Relaxed crystal structures

Sr3Pd4As4 (Pmmm), relaxed in r2SCAN:
{"group": "Pmmm", "cell": {"a": 4.315, "b": 4.351, "c": 12.69}, "sites": [["Sr", "1a", 0, 0, 0], ["Sr", "2r", 0, 0.5, 0.2993], ["Pd", "1c", 0, 0, 0.5], ["Pd", "1h", 0.5, 0.5, 0.5], ["Pd", "2s", 0.5, 0, 0.19], ["As", "2s", 0.5, 0, 0.3858], ["As", "2t", 0.5, 0.5, 0.1008]]}

SrPdGa2 (Cmcm), relaxed in r2SCAN:
{"group": "Cmcm", "cell": {"a": 4.224, "b": 11.17, "c": 7.378}, "sites": [["Sr", "4c", 0, 0.0524, 0.25], ["Pd", "4c", 0, 0.7794, 0.25], ["Ga", "8f", 0, 0.329, 0.0588]]}

Sr2Pd2In (C2/c), relaxed in r2SCAN:
{"group": "C2/c", "cell": {"a": 10.477, "b": 6.054, "c": 8.337, "beta": 103.58}, "sites": [["Sr", "8f", 0.1482, 0.1412, 0.1472], ["Pd", "8f", 0.1341, 0.3633, 0.5028], ["In", "4e", 0, 0.6332, 0.25]]}

SrPdGa3 (Cmcm), relaxed in PBEsol:
{"group": "Cmcm", "cell": {"a": 6.381, "b": 10.377, "c": 5.949}, "sites": [["Sr", "4c", 0, 0.2349, 0.25], ["Pd", "4c", 0, 0.9022, 0.25], ["Ga", "4c", 0, 0.6621, 0.25], ["Ga", "8e", 0.2811, 0, 0]]}
